Relaxed structures: P63/mmc BN(0001) on Fm-3m BaTe(100)

18 cells of BN(0001) on 4 of BaTe(100), with [11-20] along [011]; the film is strained by +4.0% and −2.9% in the plane and +0.7% along its normal. The learned potential PET-MAD placed the film on the substrate, for up to three pairs of terminations. DFT then relaxed up to 6 Å on each side of the interface, with the rest of the substrate held and the rest of the film rigid, and the same atoms of each slab alone.

The interface (108 B, 24 Ba, 108 N and 24 Te atoms), relaxed in r2SCAN+rVV10:
264
Lattice="4.9642 0 0 0 19.8569 0 0 0 51.2" pbc="T T F"
Te 0.005 0.005 6.682
Te 0.005 4.969 6.682
Te 0.005 9.933 6.682
Te 0.005 14.898 6.682
Ba 2.488 2.485 6.761
Ba 2.488 7.449 6.761
Ba 2.488 12.414 6.761
Ba 2.488 17.378 6.761
Ba 0.006 0.006 10.163
Te 2.486 2.489 10.183
Ba 0.006 4.97 10.163
Te 2.486 7.453 10.183
Ba 0.006 9.934 10.163
Te 2.486 12.417 10.183
Ba 0.006 14.898 10.163
Te 2.486 17.381 10.183
Te 0 0 13.684
Ba 2.482 2.482 13.684
Te 0 4.964 13.684
Ba 2.482 7.446 13.684
Te 0 9.928 13.684
Ba 2.482 12.411 13.684
Te 0 14.893 13.684
Ba 2.482 17.375 13.684
Ba 0 0 17.195
Te 2.482 2.482 17.195
Ba 0 4.964 17.195
Te 2.482 7.446 17.195
Ba 0 9.928 17.195
Te 2.482 12.411 17.195
Ba 0 14.893 17.195
Te 2.482 17.375 17.195
Te 0.005 0.003 20.721
Ba 2.487 2.486 20.721
Te 0.005 4.968 20.722
Ba 2.488 7.45 20.721
Te 0.006 9.932 20.722
Ba 2.489 12.413 20.721
Te 0.006 14.895 20.722
Ba 2.488 17.377 20.721
Ba 0.011 0.009 24.182
Te 2.492 2.493 24.212
Ba 0.012 4.976 24.184
Te 2.497 7.456 24.213
Ba 0.02 9.938 24.186
Te 2.502 12.417 24.212
Ba 0.02 14.899 24.186
Te 2.497 17.381 24.211
N 0.985 1.044 27.847
N 4.848 3.251 27.839
N 1.262 5.457 27.827
N 3.743 5.457 27.827
B 1.376 6.923 27.839
B 3.851 6.923 27.843
N 0.16 7.664 27.833
B 0.27 9.123 27.831
B 2.748 9.121 27.832
N 1.536 9.871 27.818
N 4.021 9.871 27.798
B 1.649 11.336 27.837
B 4.129 11.337 27.841
N 0.435 12.077 27.834
B 0.547 13.535 27.832
B 3.024 13.535 27.834
N 1.812 14.284 27.84
N 4.298 14.284 27.803
N 0.709 16.489 27.845
B 3.298 17.949 27.85
B 0.824 17.951 27.846
N 4.572 18.697 27.826
B 2.2 0.297 27.865
B 4.678 0.303 27.866
N 3.467 1.044 27.87
B 1.101 2.509 27.851
B 3.575 2.507 27.855
N 2.366 3.253 27.9
B 2.474 4.708 27.851
B 4.957 4.712 27.851
N 2.641 7.666 27.895
N 2.917 12.077 27.89
B 1.924 15.746 27.854
B 4.403 15.749 27.857
N 3.192 16.489 27.888
N 2.09 18.696 27.879
N 2.278 0.259 31.136
N 4.758 0.259 31.133
B 1.065 1.002 31.135
B 3.545 1.006 31.134
N 1.173 2.464 31.134
N 3.656 2.467 31.134
B 2.443 3.21 31.132
B 4.925 3.21 31.133
N 0.069 4.672 31.128
N 2.55 4.672 31.131
B 1.338 5.417 31.13
B 3.82 5.416 31.131
N 1.45 6.878 31.13
N 3.93 6.878 31.129
B 0.235 7.622 31.128
B 2.719 7.623 31.128
N 0.348 9.083 31.126
N 2.831 9.085 31.129
B 1.617 9.827 31.13
B 4.101 9.83 31.13
N 1.726 11.288 31.132
N 4.208 11.292 31.13
B 0.514 12.035 31.132
B 2.994 12.035 31.13
N 0.62 13.497 31.132
N 3.101 13.497 31.134
B 1.889 14.242 31.133
B 4.37 14.241 31.134
N 2.002 15.703 31.136
N 4.483 15.702 31.135
B 0.788 16.448 31.136
B 3.271 16.448 31.135
N 0.896 17.909 31.136
N 3.381 17.91 31.137
B 2.166 18.654 31.137
B 4.65 18.654 31.136
B 2.164 0.318 34.387
B 4.646 0.318 34.387
N 0.952 1.063 34.387
N 3.434 1.063 34.387
B 1.061 2.525 34.387
B 3.543 2.525 34.387
N 2.331 3.269 34.387
N 4.813 3.269 34.387
B 2.44 4.731 34.387
B 4.922 4.731 34.387
N 1.228 5.476 34.387
N 3.71 5.476 34.387
B 1.337 6.937 34.387
B 3.819 6.937 34.387
N 0.124 7.682 34.387
N 2.607 7.682 34.387
B 0.234 9.144 34.387
B 2.716 9.144 34.387
N 1.503 9.888 34.387
N 3.986 9.888 34.387
B 1.613 11.35 34.387
B 4.095 11.35 34.387
N 0.4 12.095 34.387
N 2.882 12.095 34.387
B 0.509 13.556 34.387
B 2.991 13.556 34.387
N 1.779 14.301 34.387
N 4.261 14.301 34.387
B 1.888 15.763 34.387
B 4.37 15.763 34.387
N 0.676 16.507 34.387
N 3.158 16.507 34.387
B 0.785 17.969 34.387
B 3.267 17.969 34.387
N 2.055 18.714 34.387
N 4.537 18.714 34.387
N 2.167 0.306 37.646
N 4.65 0.306 37.646
B 0.955 1.051 37.647
B 3.437 1.051 37.647
N 1.064 2.513 37.646
N 3.546 2.513 37.646
B 2.334 3.257 37.647
B 4.816 3.257 37.647
N 2.443 4.719 37.646
N 4.925 4.719 37.646
B 1.231 5.464 37.647
B 3.713 5.464 37.647
N 1.34 6.925 37.646
N 3.822 6.925 37.646
B 0.128 7.67 37.647
B 2.61 7.67 37.647
N 0.237 9.132 37.646
N 2.719 9.132 37.646
B 1.507 9.877 37.647
B 3.989 9.877 37.647
N 1.616 11.338 37.646
N 4.098 11.338 37.646
B 0.403 12.083 37.647
B 2.886 12.083 37.647
N 0.513 13.544 37.646
N 2.995 13.544 37.646
B 1.782 14.289 37.647
B 4.264 14.289 37.647
N 1.892 15.751 37.646
N 4.374 15.751 37.646
B 0.679 16.495 37.647
B 3.161 16.495 37.647
N 0.788 17.957 37.646
N 3.271 17.957 37.646
B 2.058 18.702 37.647
B 4.54 18.702 37.647
B 2.142 0.318 41.018
B 4.624 0.318 41.018
N 0.929 1.063 41.019
N 3.411 1.063 41.019
B 1.039 2.524 41.018
B 3.521 2.524 41.018
N 2.308 3.269 41.019
N 4.79 3.269 41.019
B 2.418 4.73 41.018
B 4.9 4.73 41.018
N 1.205 5.475 41.019
N 3.687 5.475 41.019
B 1.315 6.937 41.018
B 3.797 6.937 41.018
N 0.101 7.682 41.019
N 2.584 7.682 41.019
B 0.211 9.143 41.018
B 2.693 9.143 41.018
N 1.48 9.888 41.019
N 3.963 9.888 41.019
B 1.59 11.349 41.018
B 4.072 11.349 41.018
N 0.377 12.094 41.019
N 2.86 12.094 41.019
B 0.487 13.556 41.018
B 2.969 13.556 41.018
N 1.756 14.301 41.019
N 4.238 14.301 41.019
B 1.866 15.762 41.018
B 4.348 15.762 41.018
N 0.653 16.507 41.019
N 3.135 16.507 41.019
B 0.763 17.968 41.018
B 3.245 17.968 41.018
N 2.032 18.713 41.019
N 4.514 18.713 41.019
N 2.196 0.293 44.365
N 4.678 0.293 44.365
B 0.984 1.038 44.365
B 3.466 1.038 44.365
N 1.093 2.499 44.365
N 3.575 2.499 44.365
B 2.363 3.244 44.365
B 4.845 3.244 44.365
N 2.472 4.706 44.365
N 4.954 4.706 44.365
B 1.26 5.45 44.365
B 3.742 5.45 44.365
N 1.369 6.912 44.365
N 3.851 6.912 44.365
B 0.157 7.657 44.365
B 2.639 7.657 44.365
N 0.266 9.118 44.365
N 2.748 9.118 44.365
B 1.536 9.863 44.365
B 4.018 9.863 44.365
N 1.645 11.325 44.365
N 4.127 11.325 44.365
B 0.433 12.069 44.365
B 2.915 12.069 44.365
N 0.541 13.531 44.365
N 3.024 13.531 44.365
B 1.812 14.275 44.365
B 4.294 14.275 44.365
N 1.921 15.737 44.365
N 4.403 15.737 44.365
B 0.708 16.482 44.365
B 3.191 16.482 44.365
N 0.817 17.944 44.365
N 3.299 17.944 44.365
B 2.087 18.688 44.365
B 4.569 18.688 44.365

The strained slab of P63/mmc BN(0001) alone (108 B and 108 N atoms), relaxed in r2SCAN+rVV10:
216
Lattice="4.9642 0 0 0 19.8569 0 0 0 30.24" pbc="T T F"
B 2.21 0.287 6.77
B 4.692 0.287 6.77
N 0.997 1.032 6.769
N 3.479 1.032 6.769
B 1.106 2.493 6.77
B 3.589 2.493 6.77
N 2.376 3.238 6.769
N 4.858 3.238 6.769
B 0.003 4.7 6.77
B 2.485 4.7 6.77
N 1.273 5.444 6.769
N 3.755 5.444 6.769
B 1.382 6.906 6.77
B 3.864 6.906 6.77
N 0.169 7.651 6.769
N 2.651 7.651 6.769
B 0.279 9.112 6.77
B 2.761 9.112 6.77
N 1.548 9.857 6.769
N 4.03 9.857 6.769
B 1.658 11.319 6.77
B 4.14 11.319 6.77
N 0.445 12.063 6.769
N 2.927 12.063 6.769
B 0.555 13.525 6.77
B 3.037 13.525 6.77
N 1.824 14.27 6.769
N 4.306 14.27 6.769
B 1.934 15.731 6.77
B 4.416 15.731 6.77
N 0.721 16.476 6.769
N 3.203 16.476 6.769
B 0.831 17.938 6.77
B 3.313 17.938 6.77
N 2.1 18.682 6.769
N 4.582 18.682 6.769
N 2.255 0.266 10.118
N 4.737 0.266 10.118
B 1.042 1.011 10.118
B 3.525 1.011 10.118
N 1.152 2.472 10.118
N 3.634 2.472 10.118
B 2.421 3.217 10.118
B 4.904 3.217 10.118
N 0.049 4.679 10.118
N 2.531 4.679 10.118
B 1.318 5.423 10.118
B 3.8 5.423 10.118
N 1.428 6.885 10.118
N 3.91 6.885 10.118
B 0.215 7.63 10.118
B 2.697 7.63 10.118
N 0.325 9.091 10.118
N 2.807 9.091 10.118
B 1.594 9.836 10.118
B 4.076 9.836 10.118
N 1.704 11.298 10.118
N 4.186 11.298 10.118
B 0.491 12.042 10.118
B 2.973 12.042 10.118
N 0.6 13.504 10.118
N 3.083 13.504 10.118
B 1.87 14.249 10.118
B 4.352 14.249 10.118
N 1.979 15.71 10.118
N 4.462 15.71 10.118
B 0.767 16.455 10.118
B 3.249 16.455 10.118
N 0.876 17.917 10.118
N 3.358 17.917 10.118
B 2.146 18.661 10.118
B 4.628 18.661 10.118
B 2.224 0.285 13.492
B 4.706 0.285 13.492
N 1.012 1.03 13.492
N 3.494 1.03 13.492
B 1.121 2.491 13.492
B 3.603 2.491 13.492
N 2.391 3.236 13.492
N 4.873 3.236 13.492
B 0.018 4.697 13.492
B 2.5 4.697 13.492
N 1.288 5.442 13.492
N 3.77 5.442 13.492
B 1.397 6.904 13.492
B 3.879 6.904 13.492
N 0.184 7.649 13.492
N 2.667 7.649 13.492
B 0.294 9.11 13.492
B 2.776 9.11 13.492
N 1.563 9.855 13.492
N 4.045 9.855 13.492
B 1.673 11.317 13.492
B 4.155 11.317 13.492
N 0.46 12.061 13.492
N 2.942 12.061 13.492
B 0.569 13.523 13.492
B 3.051 13.523 13.492
N 1.839 14.268 13.492
N 4.321 14.268 13.492
B 1.948 15.729 13.492
B 4.43 15.729 13.492
N 0.736 16.474 13.492
N 3.218 16.474 13.492
B 0.845 17.936 13.492
B 3.327 17.936 13.492
N 2.115 18.68 13.492
N 4.597 18.68 13.492
N 2.228 0.273 16.752
N 4.71 0.273 16.752
B 1.015 1.018 16.752
B 3.497 1.018 16.752
N 1.124 2.479 16.752
N 3.606 2.479 16.752
B 2.394 3.224 16.752
B 4.876 3.224 16.752
N 0.021 4.686 16.752
N 2.503 4.686 16.752
B 1.291 5.431 16.752
B 3.773 5.431 16.752
N 1.4 6.892 16.752
N 3.882 6.892 16.752
B 0.188 7.637 16.752
B 2.67 7.637 16.752
N 0.297 9.098 16.752
N 2.779 9.098 16.752
B 1.567 9.843 16.752
B 4.049 9.843 16.752
N 1.676 11.305 16.752
N 4.158 11.305 16.752
B 0.463 12.049 16.752
B 2.946 12.049 16.752
N 0.573 13.511 16.752
N 3.055 13.511 16.752
B 1.842 14.256 16.752
B 4.324 14.256 16.752
N 1.952 15.717 16.752
N 4.434 15.717 16.752
B 0.739 16.462 16.752
B 3.221 16.462 16.752
N 0.849 17.924 16.752
N 3.331 17.924 16.752
B 2.118 18.668 16.752
B 4.6 18.668 16.752
B 2.202 0.284 20.124
B 4.684 0.284 20.124
N 0.989 1.029 20.124
N 3.471 1.029 20.124
B 1.099 2.491 20.124
B 3.581 2.491 20.124
N 2.368 3.236 20.124
N 4.85 3.236 20.124
B 2.478 4.697 20.124
B 4.96 4.697 20.124
N 1.265 5.442 20.124
N 3.747 5.442 20.124
B 1.375 6.903 20.124
B 3.857 6.903 20.124
N 0.162 7.648 20.124
N 2.644 7.648 20.124
B 0.271 9.11 20.124
B 2.753 9.11 20.124
N 1.54 9.855 20.124
N 4.023 9.855 20.124
B 1.65 11.316 20.124
B 4.133 11.316 20.124
N 0.437 12.061 20.124
N 2.919 12.061 20.124
B 0.547 13.522 20.124
B 3.029 13.522 20.124
N 1.816 14.267 20.124
N 4.298 14.267 20.124
B 1.926 15.729 20.124
B 4.408 15.729 20.124
N 0.713 16.474 20.124
N 3.195 16.474 20.124
B 0.823 17.935 20.124
B 3.305 17.935 20.124
N 2.092 18.68 20.124
N 4.574 18.68 20.124
N 2.256 0.26 23.471
N 4.738 0.26 23.471
B 1.044 1.004 23.471
B 3.526 1.004 23.471
N 1.153 2.466 23.471
N 3.635 2.466 23.471
B 2.423 3.211 23.471
B 4.905 3.211 23.471
N 0.05 4.672 23.471
N 2.532 4.672 23.471
B 1.32 5.417 23.471
B 3.802 5.417 23.471
N 1.429 6.879 23.471
N 3.911 6.879 23.471
B 0.217 7.623 23.471
B 2.699 7.623 23.471
N 0.326 9.085 23.471
N 2.808 9.085 23.471
B 1.596 9.829 23.471
B 4.078 9.829 23.471
N 1.705 11.291 23.471
N 4.187 11.291 23.471
B 0.493 12.036 23.471
B 2.975 12.036 23.471
N 0.602 13.498 23.471
N 3.084 13.498 23.471
B 1.872 14.242 23.471
B 4.354 14.242 23.471
N 1.98 15.704 23.471
N 4.463 15.704 23.471
B 0.768 16.448 23.471
B 3.251 16.448 23.471
N 0.877 17.91 23.471
N 3.359 17.91 23.471
B 2.147 18.655 23.471
B 4.63 18.655 23.471
